Relaxed surfaces of Ca2Ta2O7 (Fd-3m)

Miller indices refer to the conventional cell with roughly a = 10.4 Å. A slab's termination, or an adsorbate's site, needn't be the most stable one. Unless it was free, the lattice is the bulk crystal's, which may come from another functional.

A (111) slab (16 Ca, 56 O and 16 Ta atoms), relaxed in r2SCAN with the first 32 atoms held:
88
Lattice="7.3764 0 0 0 12.7762 0 0 0 27.0655" pbc="T T F"
Ca 1.844 1.065 11.621
Ta 5.532 1.065 11.621
Ta 0 4.259 11.621
Ta 3.688 4.259 11.621
Ta 1.844 7.453 11.621
Ca 5.532 7.453 11.621
Ta 0 10.647 11.621
Ta 3.688 10.647 11.621
O 1.844 3.684 12.027
O 0.425 6.143 12.027
O 3.264 6.143 12.027
O 5.532 10.073 12.027
O 4.113 12.531 12.027
O 6.952 12.531 12.027
O 5.532 1.555 13.533
O 4.113 4.014 13.533
O 6.952 4.014 13.533
O 1.844 7.943 13.533
O 0.425 10.402 13.533
O 3.264 10.402 13.533
O 1.844 1.065 13.88
O 5.532 7.453 13.88
Ca 0 0 14.632
Ca 3.688 0 14.632
Ca 1.844 3.194 14.632
Ta 5.532 3.194 14.632
Ca 0 6.388 14.632
Ca 3.688 6.388 14.632
Ta 1.844 9.582 14.632
Ca 5.532 9.582 14.632
O 1.844 5.323 15.385
O 5.532 11.712 15.385
O 1.9 5.364 7.106
O 5.592 10.017 7.603
O 4.237 12.598 7.557
O 5.549 3.138 8.021
O 1.863 9.623 8.062
Ca 3.893 1.867 8.584
Ca 3.726 8.672 8.584
Ca 7.33 8.8 8.647
Ta 5.348 11.553 8.569
Ca 5.511 5.143 8.739
Ca 1.958 11.654 8.736
Ca 7.236 2.121 8.85
Ta 1.849 5.333 8.852
O 5.536 7.344 9.242
O 1.818 1.125 9.261
O 0.331 4.446 9.573
O 3.357 4.48 9.582
O 1.86 7.056 9.565
O 5.64 0.567 9.713
O 4.019 10.839 9.671
O 7.019 11.019 9.676
O 4.109 2.394 11.172
O 6.974 2.398 11.214
O 5.536 4.83 11.175
O 0.421 8.746 11.156
O 3.271 8.742 11.169
O 1.862 11.238 11.197
O 3.972 2.403 15.609
O 3.373 8.601 15.619
O 0.483 8.701 15.607
O 6.852 2.504 15.722
O 5.366 4.932 15.652
O 1.93 11.17 15.654
O 6.998 6.538 17.046
O 5.554 9.092 17.129
O 3.226 0.296 17.178
O 0.335 0.251 17.342
Ta 3.664 2.14 17.449
O 1.807 2.73 17.467
Ta 5.568 5.293 17.51
Ta 3.673 8.577 17.475
Ca 1.694 5.303 17.601
Ca 5.636 11.604 17.561
Ta 7.364 8.463 17.821
O 4.09 4.043 17.92
O 4.345 6.744 17.87
O 1.93 7.855 17.907
Ta 1.803 11.752 17.92
O 3.352 10.338 18.018
O 0.401 10.368 18.033
O 5.38 1.619 18.1
Ta 7.338 2.073 18.099
O 6.9 4.118 18.16
O 6.819 7.954 19.396
O 2.014 12.263 19.553
O 0.32 1.876 19.762

A (111) slab (8 Ca, 28 O and 8 Ta atoms), relaxed in r2SCAN with the first 18 atoms held:
44
Lattice="7.3764 0 0 -3.6882 6.3881 0 0 0 25.5599" pbc="T T F"
O 0.425 2.375 11.215
O 3.264 2.375 11.215
O 1.844 4.833 11.215
Ta 1.844 1.065 11.621
Ca 5.532 1.065 11.621
Ta 0 4.259 11.621
Ta 3.688 4.259 11.621
O -1.844 3.684 12.027
O -3.264 6.143 12.027
O -0.425 6.143 12.027
O 1.844 1.555 13.533
O 0.425 4.014 13.533
O 3.264 4.014 13.533
O 5.532 1.065 13.88
Ca 0 0 14.632
Ca 3.688 0 14.632
Ca -1.844 3.194 14.632
Ta 1.844 3.194 14.632
O -1.844 3.572 7.708
O -3.361 6.199 7.708
O -0.327 6.199 7.708
O 1.844 3.194 8.139
Ta -1.844 5.323 8.395
Ca -0.048 2.102 8.533
Ca 3.736 2.102 8.533
Ca 1.844 5.378 8.533
O 5.532 1.065 9.438
O 1.844 0.534 9.844
O -0.459 4.524 9.844
O 4.147 4.524 9.844
O -1.844 5.323 15.677
O 0.375 2.346 15.885
O 3.313 2.346 15.885
O 1.844 4.891 15.885
Ta 0.098 2.186 17.727
Ta 3.59 2.186 17.727
Ta 1.844 5.21 17.727
O 4.141 0.262 17.8
O 6.923 0.262 17.8
O 5.532 2.671 17.8
Ca -1.844 5.323 17.797
O 1.844 1.533 18.425
O 0.406 4.024 18.425
O 3.282 4.024 18.425

A (331) slab (20 Ca, 70 O and 20 Ta atoms), relaxed in r2SCAN with the first 44 atoms held:
110
Lattice="7.3764 0 0 3.6882 16.0764 0 0 0 26.8483" pbc="T T F"
O 1.844 1.531 11.238
Ta 3.688 0.846 11.399
Ta 7.376 0.846 11.399
Ca 5.532 8.884 11.399
Ta 9.22 8.884 11.399
O 5.532 0.161 11.56
O 3.264 7.713 12.111
O 7.801 7.713 12.111
O 5.532 13.7 12.159
O 9.22 13.115 12.296
O 4.113 2.441 12.481
O 6.952 2.441 12.481
Ca 1.844 3.808 12.596
Ta 5.532 3.808 12.596
Ca 3.688 11.846 12.596
Ca 7.376 11.846 12.596
O 4.113 5.174 12.71
O 6.952 5.174 12.71
O 5.532 10.577 12.895
O 9.22 9.992 13.032
O 4.113 15.979 13.08
O 6.952 15.979 13.08
O 5.532 7.454 13.631
Ta 3.688 6.769 13.792
Ta 7.376 6.769 13.792
Ta 5.532 14.807 13.792
Ca 9.22 14.807 13.792
O 1.844 6.084 13.954
O 4.113 13.635 14.505
O 6.952 13.635 14.505
O 5.532 3.546 14.552
O 1.844 2.961 14.69
O 3.264 8.364 14.875
O 7.801 8.364 14.875
Ca 3.688 1.692 14.989
Ca 7.376 1.692 14.989
Ca 5.532 9.73 14.989
Ta 9.22 9.73 14.989
O 3.264 11.097 15.103
O 7.801 11.097 15.103
O 5.532 0.423 15.288
O 5.532 15.915 15.426
O 4.113 5.825 15.473
O 6.952 5.825 15.473
O 3.329 7.042 7.548
O 7.736 7.042 7.548
O 1.844 1.215 7.663
Ca 5.532 8.07 7.787
O 3.206 9.677 7.751
O 7.859 9.677 7.751
Ta 9.22 8.068 7.852
Ca 3.827 16.012 8.039
Ca 7.237 16.012 8.039
O 9.22 15.126 8.219
O 5.532 14.318 8.25
O 4.075 3.998 8.353
O 6.989 3.998 8.353
O 5.532 10.579 8.787
Ca 1.844 2.99 8.858
O 9.22 11.763 8.858
Ta 5.532 3.168 9.11
Ta 3.61 10.97 9.077
Ta 7.454 10.97 9.077
O 4.186 1.698 9.727
O 6.879 1.698 9.727
O 1.844 7.857 9.745
Ca 3.683 5.829 9.826
Ca 7.381 5.829 9.826
O 5.532 7.33 9.785
O 4.1 12.585 10.001
O 6.965 12.585 10.001
Ta 5.532 13.998 10.048
Ca 9.22 14.077 10.142
O 4.103 15.292 10.374
O 6.962 15.292 10.374
O 1.844 4.75 10.481
O 5.532 4.251 10.655
O 3.334 10.03 10.679
O 7.73 10.03 10.679
O 9.22 13.449 16.014
Ca 1.844 4.8 16.113
Ta 3.669 12.655 16.22
Ta 7.395 12.655 16.22
Ta 5.532 4.831 16.277
O 5.532 12.034 16.424
O 9.22 9.361 16.919
O 4.038 3.506 17.099
O 7.027 3.506 17.099
O 5.532 8.905 17.058
Ca 9.22 15.486 17.101
O 3.635 0.899 17.217
O 7.43 0.899 17.217
O 4.132 14.363 17.335
O 6.933 14.363 17.335
Ta 5.532 15.612 17.327
O 1.844 6.454 17.472
Ca 3.689 7.579 17.481
Ca 7.375 7.579 17.481
O 5.532 5.869 17.772
O 3.178 11.806 17.842
O 7.887 11.806 17.842
Ta 3.603 2.286 18.389
Ta 7.461 2.286 18.389
Ta 9.22 10.331 18.516
Ca 5.532 10.466 18.47
O 1.844 3.151 18.729
O 1.844 0.709 18.908
O 5.532 2.142 19.051
O 3.352 9.55 19.242
O 7.713 9.55 19.242

A (100) slab (8 Ca, 28 O and 8 Ta atoms), relaxed in r2SCAN with the first 15 atoms held:
44
Lattice="7.3764 0 0 0 7.3764 0 0 0 25.4517" pbc="T T F"
Ca 1.844 1.844 11.422
Ta 5.532 1.844 11.422
Ca 1.844 5.532 11.422
Ta 5.532 5.532 11.422
O 5.532 3.688 12.125
O 4.113 1.419 12.726
O 6.952 1.419 12.726
O 1.844 3.688 12.726
O 4.113 5.957 12.726
O 6.952 5.957 12.726
O 1.844 0 13.326
Ta 0 0 14.03
Ta 3.688 0 14.03
Ca 0 3.688 14.03
Ca 3.688 3.688 14.03
O 0.207 4.518 7.397
O 0.131 1.418 7.578
O 3.193 5.492 7.917
O 5.191 3.214 8.118
Ca 0.59 6.541 8.339
Ta 7.207 3.025 8.365
Ta 3.585 3.948 8.826
Ca 3.772 0.044 9.123
O 1.856 3.222 9.117
O 6.848 5.219 10.134
O 1.893 7.298 10.114
O 4.053 2.237 10.259
O 6.955 2.327 10.265
O 3.932 5.043 10.357
O 5.382 7.373 10.799
O 5.532 7.37 14.896
O 0.385 5.766 15.25
O 3.304 1.607 15.262
O 5.533 3.686 15.404
O 0.47 1.325 15.514
O 3.21 6.044 15.531
Ca 5.608 1.821 16.384
Ca 5.454 5.549 16.387
Ta 2.299 1.761 16.82
O 1.839 3.688 16.825
Ta 1.394 5.619 16.808
O 1.84 0.005 17.508
O 3.799 1.909 17.81
O 7.268 5.479 17.8
